Relaxed structures from a DFT study of interstitial H near the interface of pseudomorphic Si0.75Ge0.25 on Si(001)

They can include metastable forms and reference structures, such as a clean host or a free molecule. Learned potentials proposed many of the starting structures, and made any amorphous part.

A periodic cell (Ge30HSi210, charge -1), relaxed in r2SCAN:
241
Lattice="12.174 0 0 0 12.174 0 0 0 32.9198" pbc="T T T"
Si 7.912 0.605 0.692
Si 11.558 1.861 0.699
Si 3.035 3.038 0.715
Si 6.677 4.293 0.694
Ge 10.341 5.482 0.72
Si 1.827 6.691 0.714
Si 5.469 7.933 0.712
Ge 9.119 9.141 0.718
Ge 0.626 10.315 0.695
Si 4.267 11.571 0.719
Ge 0.011 0.031 2.091
Si 3.658 1.221 2.084
Ge 7.308 2.449 2.087
Si 10.965 3.639 2.11
Si 2.405 4.856 2.065
Si 6.104 6.114 2.06
Si 9.749 7.315 2.123
Si 1.228 8.485 2.112
Si 4.856 9.745 2.093
Si 8.471 10.984 2.091
Ge 4.248 5.499 3.441
Si 7.911 6.712 3.44
Si 1.864 0.612 3.469
Si 5.469 1.8 3.464
Si 9.161 3.033 3.48
Si 0.603 4.278 3.462
Si 11.58 7.897 3.479
Si 3.04 9.138 3.469
Si 6.671 10.356 3.465
Ge 10.307 11.57 3.498
Si 6.09 0.004 4.84
Si 3.612 7.319 4.841
Si 7.296 8.517 4.792
Si 10.974 9.711 4.83
Si 2.467 10.974 4.824
Si 9.722 1.245 4.893
Ge 1.212 2.435 4.868
Ge 4.87 3.627 4.876
Ge 8.533 4.88 4.855
Si 0.005 6.078 4.857
Si 7.891 0.637 6.221
Si 1.825 6.68 6.224
Ge 5.482 7.88 6.203
Ge 9.137 9.078 6.202
Ge 0.622 10.364 6.222
Si 4.263 11.612 6.199
Si 11.539 1.823 6.268
Si 3.033 3.046 6.282
Si 6.709 4.251 6.262
Si 10.384 5.463 6.252
Si 0.003 0.024 7.639
Si 3.659 1.221 7.617
Si 7.308 2.436 7.617
Si 10.964 3.646 7.634
Si 2.433 4.874 7.622
Si 6.083 6.05 7.624
Si 9.726 7.246 7.618
Si 1.212 8.495 7.581
Ge 4.883 9.781 7.596
Ge 8.541 10.972 7.612
Si 1.838 0.623 8.985
Si 5.482 1.847 8.974
Si 9.133 3.022 8.989
Si 0.619 4.259 8.997
Si 4.266 5.439 8.985
Si 7.909 6.642 8.971
Ge 11.56 7.908 8.999
Ge 3.01 9.138 8.996
Si 6.713 10.346 8.994
Si 10.38 11.567 9.018
Si 8.496 4.833 10.344
Ge 6.12 0.016 10.364
Si 9.736 1.203 10.36
Si 1.259 2.444 10.353
Si 4.874 3.636 10.373
Si 0.031 6.068 10.38
Ge 3.664 7.261 10.401
Ge 7.319 8.496 10.369
Si 10.958 9.754 10.406
Si 2.383 10.979 10.368
Ge 11.596 1.785 11.736
Si 6.701 4.242 11.739
Ge 10.327 5.497 11.728
Si 7.955 0.61 11.772
Si 3.054 3.043 11.751
Si 1.816 6.663 11.786
Si 5.505 7.864 11.785
Si 9.143 9.149 11.771
Si 0.614 10.333 11.763
Ge 4.228 11.569 11.756
Si 3.618 1.23 13.143
Si 7.325 2.431 13.109
Si 2.456 4.851 13.138
Si 6.113 6.047 13.137
Si 9.705 7.325 13.13
Si 1.248 8.514 13.116
Si 8.535 10.958 13.144
Ge 10.962 3.644 13.164
Ge 4.888 9.702 13.174
Si 0.017 12.124 13.155
Si 1.834 0.563 14.509
Ge 5.485 1.816 14.518
Si 9.095 3.044 14.511
Si 0.655 4.242 14.507
Si 4.287 5.457 14.498
Si 7.914 6.69 14.514
Ge 11.563 7.931 14.496
Si 3.029 9.094 14.541
Si 6.739 10.346 14.543
Si 10.359 11.542 14.508
Ge 9.722 1.205 15.901
Ge 1.233 2.406 15.912
Si 4.88 3.668 15.908
Si 8.509 4.856 15.87
Ge 0.027 6.055 15.91
Si 3.691 7.271 15.868
Si 7.323 8.512 15.895
Si 10.953 9.757 15.911
Si 2.439 10.93 15.891
Si 6.091 12.139 15.916
Si 10.323 5.42 17.25
Si 7.886 0.587 17.299
Si 11.559 1.81 17.308
Si 3.085 3.04 17.288
Si 6.703 4.267 17.266
Si 1.901 6.666 17.258
Si 5.494 7.909 17.254
Si 9.14 9.127 17.27
Si 0.61 10.348 17.264
Si 4.256 11.545 17.264
Si 3.668 1.201 18.636
Si 7.299 2.438 18.637
Si 10.951 3.637 18.65
Si 2.455 4.854 18.648
Si 6.099 6.09 18.633
Si 9.71 7.247 18.572
Si 1.294 8.503 18.566
Si 4.87 9.726 18.631
Si 8.514 10.936 18.65
Si 0.009 12.156 18.65
Si 11.693 7.581 19.732
Si 1.84 0.595 19.998
Si 5.48 1.827 20.007
Si 9.113 3.068 20.006
Si 0.624 4.22 19.996
Si 4.278 5.477 20.004
Si 7.915 6.712 20.006
Si 3.051 9.124 20.007
Si 6.684 10.351 20.007
Si 10.318 11.639 19.997
H 11.259 8.829 20.679
Si 6.082 0.007 21.372
Si 9.722 1.261 21.378
Si 1.227 2.411 21.369
Si 4.872 3.653 21.367
Si 8.51 4.891 21.368
Si 0.028 6.014 21.375
Si 3.658 7.302 21.365
Si 7.296 8.534 21.366
Si 2.438 10.952 21.362
Si 10.834 10.072 21.634
Si 7.904 0.62 22.738
Si 11.562 1.843 22.732
Si 3.043 3.051 22.728
Si 6.691 4.273 22.732
Si 10.34 5.495 22.725
Si 1.828 6.711 22.726
Si 5.475 7.923 22.733
Si 4.253 11.576 22.732
Si 9.058 9.158 22.803
Si 0.642 10.409 22.794
Si 0.003 0.047 24.127
Si 3.647 1.229 24.095
Si 7.297 2.446 24.095
Si 10.955 3.671 24.088
Si 2.429 4.881 24.088
Si 6.083 6.097 24.093
Si 9.737 7.313 24.097
Si 1.208 8.527 24.093
Si 4.86 9.752 24.095
Si 8.485 10.991 24.137
Si 1.831 0.646 25.481
Si 5.47 1.84 25.457
Si 9.128 3.054 25.451
Si 0.605 4.281 25.453
Si 4.255 5.493 25.452
Si 7.907 6.706 25.456
Si 11.558 7.929 25.458
Si 3.035 9.146 25.453
Si 6.662 10.372 25.485
Si 10.341 11.585 25.464
Si 6.061 0.022 26.835
Si 9.733 1.235 26.826
Si 1.216 2.469 26.833
Si 4.862 3.667 26.813
Si 8.514 4.878 26.816
Si 12.168 6.103 26.818
Si 3.644 7.319 26.811
Si 7.297 8.533 26.817
Si 10.949 9.756 26.822
Si 2.428 10.974 26.818
Si 7.901 0.623 28.179
Si 11.562 1.847 28.183
Si 3.043 3.069 28.186
Si 6.687 4.27 28.175
Si 10.34 5.487 28.175
Si 1.822 6.713 28.175
Si 5.471 7.921 28.171
Si 9.123 9.145 28.177
Si 0.604 10.364 28.177
Si 4.242 11.584 28.191
Si -0.001 0.015 29.535
Si 3.639 1.238 29.548
Si 7.291 2.445 29.542
Si 10.951 3.667 29.546
Si 2.434 4.892 29.542
Si 6.074 6.095 29.535
Si 9.728 7.312 29.53
Si 1.216 8.538 29.536
Si 4.866 9.747 29.532
Si 8.514 10.971 29.538
Si 1.819 0.623 30.906
Si 5.468 1.838 30.911
Si 9.119 3.051 30.9
Si 0.612 4.277 30.9
Si 4.255 5.494 30.911
Si 7.899 6.706 30.89
Si 11.559 7.918 30.883
Si 3.049 9.136 30.898
Si 6.687 10.359 30.896
Si 10.346 11.583 30.891
Si 8.491 4.876 32.245
Si 7.273 8.524 32.247
Si 10.95 9.744 32.226
Si 2.469 10.97 32.246
Si 6.082 0.005 32.264
Si 9.738 1.227 32.265
Si 1.213 2.449 32.264
Si 4.853 3.663 32.27
Si 0.015 6.107 32.252
Si 3.648 7.315 32.275

A periodic cell (Ge30HSi210, charge -1), relaxed in r2SCAN:
241
Lattice="12.174 0 0 0 12.174 0 0 0 32.9198" pbc="T T T"
Si 7.918 0.6 0.688
Si 11.568 1.855 0.694
Si 3.042 3.034 0.71
Si 6.684 4.289 0.691
Ge 10.348 5.477 0.714
Si 1.833 6.686 0.708
Si 5.473 7.927 0.706
Ge 9.125 9.136 0.714
Ge 0.632 10.31 0.69
Si 4.272 11.567 0.715
Ge 0.016 0.026 2.088
Si 3.661 1.217 2.081
Ge 7.312 2.445 2.083
Si 10.971 3.635 2.106
Si 2.409 4.852 2.062
Si 6.108 6.11 2.056
Si 9.753 7.31 2.119
Si 1.233 8.482 2.107
Si 4.86 9.74 2.087
Si 8.476 10.979 2.088
Ge 4.251 5.498 3.439
Si 7.913 6.712 3.438
Si 1.865 0.611 3.468
Si 5.471 1.798 3.462
Si 9.164 3.031 3.477
Si 0.605 4.276 3.46
Si 11.583 7.896 3.476
Si 3.042 9.136 3.466
Si 6.673 10.354 3.462
Ge 10.309 11.569 3.497
Si 6.089 0.004 4.84
Si 3.613 7.32 4.842
Si 7.297 8.518 4.792
Si 10.975 9.711 4.83
Si 2.467 10.974 4.825
Si 9.721 1.245 4.894
Ge 1.21 2.435 4.869
Ge 4.87 3.627 4.877
Ge 8.533 4.879 4.854
Si 0.005 6.078 4.857
Si 7.888 0.641 6.224
Si 1.823 6.684 6.226
Ge 5.481 7.885 6.206
Ge 9.136 9.081 6.204
Ge 0.621 10.367 6.224
Si 4.262 11.615 6.202
Si 11.535 1.827 6.271
Si 3.031 3.05 6.284
Si 6.707 4.253 6.263
Si 10.382 5.466 6.252
Si -0.001 0.028 7.642
Si 3.655 1.225 7.62
Si 7.303 2.44 7.621
Si 10.958 3.652 7.639
Si 2.428 4.878 7.625
Si 6.08 6.053 7.625
Si 9.722 7.249 7.62
Si 1.209 8.499 7.585
Ge 4.881 9.785 7.601
Ge 8.538 10.976 7.615
Si 1.832 0.63 8.99
Si 5.476 1.854 8.981
Si 9.125 3.031 8.997
Si 0.612 4.267 9.002
Si 4.261 5.447 8.989
Si 7.904 6.649 8.975
Ge 11.555 7.915 9.003
Ge 3.005 9.143 9.001
Si 6.71 10.355 9.001
Si 10.376 11.574 9.023
Ge 6.114 0.026 10.376
Si 9.732 1.212 10.366
Si 1.251 2.453 10.36
Si 4.866 3.646 10.381
Si 8.486 4.844 10.356
Si 0.023 6.076 10.387
Ge 3.657 7.268 10.409
Ge 7.312 8.502 10.376
Si 10.951 9.761 10.411
Si 2.376 10.986 10.373
Ge 11.588 1.797 11.745
Ge 10.319 5.507 11.738
Si 7.95 0.627 11.784
Si 3.044 3.057 11.757
Si 6.686 4.257 11.753
Si 1.806 6.673 11.794
Si 5.496 7.874 11.794
Si 9.134 9.157 11.777
Si 0.606 10.341 11.768
Ge 4.218 11.579 11.761
Si 3.612 1.244 13.144
Si 7.323 2.452 13.124
Si 9.695 7.337 13.143
Si 1.235 8.524 13.127
Si 8.523 10.968 13.148
Ge 10.955 3.658 13.178
Si 2.445 4.864 13.152
Si 6.092 6.062 13.159
Ge 4.873 9.713 13.18
Si 0.008 12.134 13.161
Si 1.827 0.578 14.512
Ge 5.479 1.829 14.52
Si 9.091 3.072 14.538
Si 0.645 4.256 14.525
Si 4.261 5.478 14.529
Si 7.902 6.701 14.529
Ge 11.55 7.945 14.513
Si 6.723 10.359 14.546
Si 10.348 11.55 14.511
Si 3.016 9.105 14.554
Ge 9.715 1.214 15.901
Ge 1.233 2.416 15.917
Si 4.874 3.675 15.915
Si 8.513 4.889 15.911
Ge 0.019 6.072 15.929
Si 3.647 7.291 15.911
Si 7.301 8.525 15.899
Si 10.945 9.774 15.922
Si 2.429 10.949 15.894
Si 6.081 12.152 15.922
Si 7.878 0.598 17.301
Si 11.552 1.822 17.302
Si 3.081 3.057 17.295
Si 6.693 4.276 17.277
Si 10.325 5.469 17.298
Si 1.854 6.698 17.316
Si 5.476 7.914 17.269
Si 9.118 9.134 17.265
Si 0.613 10.356 17.27
Si 4.249 11.551 17.271
Si 3.659 1.211 18.637
Si 7.292 2.443 18.645
Si 9.712 7.317 18.636
Si 1.212 8.529 18.647
Si 4.86 9.733 18.643
Si 8.513 10.95 18.649
Si -0.001 12.171 18.645
Si 10.931 3.634 18.651
Si 2.432 4.862 18.666
Si 6.079 6.09 18.65
Si 1.833 0.6 20.003
Si 5.474 1.824 20.009
Si 9.109 3.055 20.016
Si 0.603 4.197 19.98
Si 4.255 5.477 20.017
Si 7.906 6.696 20.01
Si 11.525 7.967 19.971
Si 3.038 9.122 20.011
Si 6.69 10.34 20.007
Si 10.342 11.577 20.006
H 1.572 6.614 20.204
Si 0.26 6.178 21.175
Si 9.736 1.228 21.365
Si 1.214 2.412 21.368
Si 4.88 3.655 21.37
Si 8.559 4.893 21.385
Si 3.647 7.301 21.377
Si 7.314 8.525 21.374
Si 10.943 9.757 21.368
Si 2.446 10.952 21.363
Si 6.091 12.173 21.366
Si 10.471 5.522 22.633
Si 7.917 0.607 22.728
Si 11.562 1.831 22.734
Si 3.042 3.052 22.723
Si 6.716 4.269 22.719
Si 5.487 7.915 22.721
Si 9.138 9.128 22.736
Si 0.613 10.347 22.723
Si 4.266 11.568 22.729
Si 1.866 6.712 22.791
Si 0.001 0 24.085
Si 3.656 1.226 24.084
Si 7.315 2.442 24.084
Si 10.956 3.691 24.053
Si 2.444 4.867 24.113
Si 6.101 6.091 24.084
Si 9.762 7.275 24.055
Si 1.22 8.535 24.113
Si 4.88 9.74 24.085
Si 8.526 10.956 24.092
Si 1.829 0.615 25.444
Si 5.486 1.831 25.443
Si 9.151 3.051 25.432
Si 0.602 4.259 25.444
Si 7.936 6.698 25.433
Si 11.556 7.915 25.446
Si 4.279 5.476 25.451
Si 3.053 9.146 25.453
Si 6.699 10.351 25.451
Si 10.352 11.567 25.452
Si 6.091 0.005 26.808
Si 9.745 1.227 26.806
Si 1.218 2.44 26.808
Si 4.883 3.653 26.811
Si 8.53 4.869 26.8
Si 0.004 6.09 26.804
Si 3.66 7.308 26.801
Si 7.315 8.518 26.801
Si 10.957 9.739 26.811
Si 2.445 10.969 26.811
Si 7.918 0.614 28.167
Si 11.571 1.829 28.172
Si 3.051 3.048 28.165
Si 6.707 4.26 28.169
Si 10.352 5.476 28.165
Si 1.833 6.7 28.162
Si 5.486 7.913 28.16
Si 9.132 9.135 28.171
Si 0.615 10.351 28.164
Si 4.267 11.576 28.174
Si 0.008 0.002 29.528
Si 3.658 1.228 29.535
Si 7.308 2.434 29.534
Si 10.962 3.656 29.536
Si 2.442 4.876 29.524
Si 6.086 6.086 29.524
Si 9.738 7.302 29.524
Si 1.226 8.526 29.525
Si 4.878 9.738 29.52
Si 8.523 10.963 29.531
Si 1.832 0.612 30.893
Si 5.481 1.832 30.902
Si 9.132 3.041 30.894
Si 0.621 4.267 30.889
Si 4.262 5.482 30.895
Si 7.908 6.698 30.883
Si 11.568 7.91 30.875
Si 3.058 9.128 30.886
Si 6.695 10.352 30.888
Si 10.355 11.574 30.885
Si 8.499 4.868 32.239
Si 0.023 6.099 32.244
Si 7.279 8.517 32.242
Si 10.956 9.736 32.22
Si 2.476 10.962 32.239
Si 6.089 0 32.258
Si 9.747 1.219 32.26
Si 1.223 2.439 32.254
Si 4.861 3.657 32.264
Si 3.654 7.306 32.264

A periodic cell (Ge30HSi210, net moment 1 μB), relaxed in r2SCAN:
241
Lattice="12.174 0 0 0 12.174 0 0 0 32.9198" pbc="T T T"
Si 7.915 0.599 0.693
Si 11.563 1.854 0.697
Si 3.038 3.032 0.715
Si 6.68 4.287 0.694
Ge 10.344 5.476 0.719
Si 1.829 6.685 0.713
Si 5.47 7.925 0.711
Ge 9.121 9.136 0.718
Ge 0.628 10.31 0.696
Si 4.269 11.565 0.719
Ge 0.013 0.026 2.092
Si 3.659 1.215 2.085
Ge 7.31 2.443 2.087
Si 10.969 3.633 2.11
Si 2.407 4.85 2.066
Si 6.106 6.108 2.06
Si 9.751 7.309 2.123
Si 1.23 8.48 2.112
Si 4.857 9.738 2.091
Si 8.473 10.978 2.092
Ge 4.25 5.495 3.443
Si 7.912 6.709 3.441
Si 1.864 0.609 3.471
Si 5.47 1.796 3.465
Si 9.163 3.029 3.48
Si 0.604 4.274 3.464
Si 11.581 7.894 3.48
Si 3.041 9.134 3.47
Si 6.672 10.351 3.465
Ge 10.308 11.567 3.5
Si 6.089 0.001 4.843
Si 3.613 7.317 4.845
Si 7.296 8.515 4.795
Si 10.974 9.708 4.832
Si 2.466 10.972 4.828
Si 9.721 1.242 4.896
Ge 1.211 2.433 4.872
Ge 4.87 3.625 4.88
Ge 8.533 4.877 4.856
Si 0.005 6.076 4.86
Si 7.889 0.637 6.225
Si 1.824 6.679 6.228
Ge 5.481 7.881 6.209
Ge 9.136 9.078 6.205
Ge 0.621 10.364 6.226
Si 4.262 11.612 6.204
Si 11.537 1.823 6.272
Si 3.032 3.046 6.286
Si 6.708 4.25 6.265
Si 10.383 5.462 6.254
Si 0.001 0.024 7.643
Si 3.658 1.221 7.622
Si 7.305 2.437 7.622
Si 10.96 3.647 7.64
Si 2.43 4.873 7.627
Si 6.082 6.049 7.628
Si 9.724 7.246 7.62
Si 1.21 8.495 7.586
Ge 4.882 9.782 7.601
Ge 8.539 10.972 7.615
Si 1.835 0.625 8.99
Si 5.479 1.85 8.981
Si 9.129 3.026 8.997
Si 0.615 4.261 9.003
Si 4.263 5.44 8.991
Si 7.906 6.646 8.976
Ge 11.557 7.91 9.003
Ge 3.008 9.139 9.001
Si 6.711 10.351 9.001
Si 10.377 11.57 9.023
Ge 6.121 0.023 10.377
Si 9.734 1.206 10.367
Si 1.254 2.446 10.361
Si 4.868 3.639 10.383
Si 8.49 4.839 10.353
Si 0.027 6.071 10.385
Ge 3.66 7.264 10.408
Ge 7.315 8.5 10.375
Si 10.954 9.756 10.409
Si 2.38 10.982 10.373
Ge 11.591 1.788 11.744
Si 6.693 4.25 11.749
Ge 10.323 5.502 11.736
Si 7.955 0.622 11.788
Si 3.046 3.046 11.761
Si 1.81 6.667 11.791
Si 5.5 7.869 11.792
Si 9.137 9.155 11.775
Si 0.609 10.336 11.767
Ge 4.223 11.577 11.759
Si 7.326 2.448 13.125
Si 2.449 4.857 13.147
Si 9.696 7.332 13.136
Si 1.24 8.519 13.122
Si 3.612 1.232 13.151
Ge 10.956 3.649 13.173
Si 6.101 6.055 13.151
Ge 4.882 9.712 13.175
Si 8.534 10.964 13.155
Si 0.012 12.126 13.164
Si 1.827 0.561 14.523
Ge 5.48 1.827 14.521
Si 9.095 3.066 14.537
Si 0.647 4.243 14.516
Si 4.272 5.467 14.516
Si 7.907 6.698 14.525
Ge 11.551 7.942 14.502
Si 3.024 9.105 14.542
Si 6.73 10.356 14.546
Si 10.359 11.548 14.523
Ge 9.721 1.215 15.911
Ge 1.232 2.408 15.918
Si 4.874 3.674 15.918
Si 8.513 4.884 15.906
Ge 0.007 6.063 15.907
Si 3.673 7.292 15.881
Si 7.31 8.521 15.897
Si 10.952 9.759 15.931
Si 2.432 10.926 15.91
Si 6.087 12.152 15.917
Si 1.875 6.67 17.249
Si 7.88 0.594 17.302
Si 11.56 1.817 17.312
Si 3.081 3.039 17.297
Si 6.697 4.272 17.275
Si 10.326 5.46 17.292
Si 5.484 7.914 17.262
Si 9.123 9.13 17.273
Si 0.611 10.336 17.289
Si 4.258 11.553 17.266
Si 3.666 1.205 18.641
Si 7.296 2.441 18.642
Si 2.444 4.863 18.639
Si 6.082 6.092 18.64
Si 9.716 7.303 18.634
Si 4.886 9.745 18.63
Si 10.948 3.647 18.659
Si 1.261 8.419 18.727
Si 8.519 10.949 18.651
Si 0.006 12.159 18.659
H 1.634 7.133 19.68
Si 1.83 0.624 20.006
Si 5.478 1.831 20.01
Si 9.118 3.045 20.012
Si 0.604 4.282 20.002
Si 4.257 5.494 20.006
Si 7.901 6.7 20.009
Si 11.505 7.922 20.026
Si 3.087 9.176 20.028
Si 6.697 10.348 20.012
Si 10.342 11.571 20.01
Si 6.089 0.005 21.37
Si 9.733 1.223 21.371
Si 1.212 2.452 21.363
Si 4.864 3.663 21.366
Si 8.513 4.874 21.37
Si 12.153 6.1 21.373
Si 3.659 7.326 21.373
Si 7.3 8.524 21.376
Si 10.94 9.757 21.381
Si 2.439 10.986 21.379
Si 7.912 0.609 22.734
Si 11.563 1.833 22.726
Si 3.038 3.054 22.727
Si 6.69 4.264 22.731
Si 10.338 5.474 22.738
Si 1.819 6.712 22.72
Si 5.481 7.914 22.743
Si 9.122 9.134 22.741
Si 0.608 10.354 22.729
Si 4.266 11.579 22.739
Si 12.172 0.007 24.089
Si 3.65 1.231 24.093
Si 7.301 2.438 24.091
Si 10.95 3.652 24.096
Si 2.429 4.883 24.084
Si 6.089 6.088 24.099
Si 9.736 7.304 24.095
Si 1.215 8.529 24.092
Si 4.87 9.745 24.094
Si 8.517 10.961 24.101
Si 0.606 4.269 25.449
Si 4.255 5.484 25.449
Si 1.823 0.618 25.451
Si 5.476 1.833 25.454
Si 9.126 3.043 25.456
Si 7.913 6.697 25.459
Si 11.562 7.918 25.453
Si 3.041 9.139 25.451
Si 6.691 10.353 25.459
Si 10.347 11.572 25.455
Si 6.081 0.006 26.816
Si 9.736 1.221 26.82
Si 1.216 2.444 26.812
Si 4.866 3.659 26.812
Si 8.519 4.869 26.817
Si 12.171 6.092 26.814
Si 3.649 7.311 26.809
Si 7.303 8.524 26.815
Si 10.955 9.744 26.814
Si 2.433 10.965 26.811
Si 7.907 0.611 28.177
Si 11.566 1.834 28.176
Si 3.043 3.049 28.174
Si 6.69 4.262 28.176
Si 10.345 5.477 28.175
Si 1.826 6.702 28.171
Si 5.476 7.914 28.169
Si 9.129 9.136 28.175
Si 0.609 10.353 28.172
Si 4.256 11.571 28.177
Si 0.004 0.005 29.532
Si 3.65 1.225 29.539
Si 7.297 2.435 29.539
Si 10.956 3.656 29.544
Si 2.435 4.877 29.532
Si 6.077 6.088 29.533
Si 9.733 7.304 29.53
Si 1.22 8.528 29.533
Si 4.87 9.739 29.527
Si 8.519 10.962 29.538
Si 1.826 0.612 30.899
Si 5.473 1.829 30.907
Si 9.123 3.042 30.897
Si 0.615 4.267 30.897
Si 4.255 5.482 30.903
Si 7.902 6.699 30.889
Si 11.563 7.91 30.883
Si 3.052 9.127 30.894
Si 6.69 10.351 30.893
Si 10.351 11.575 30.89
Si 8.495 4.868 32.243
Si 7.275 8.517 32.248
Si 10.953 9.737 32.226
Si 2.472 10.962 32.245
Si 9.742 1.22 32.264
Si 1.219 2.439 32.26
Si 4.856 3.655 32.269
Si 0.018 6.099 32.251
Si 3.649 7.306 32.271
Si 6.085 12.172 32.264
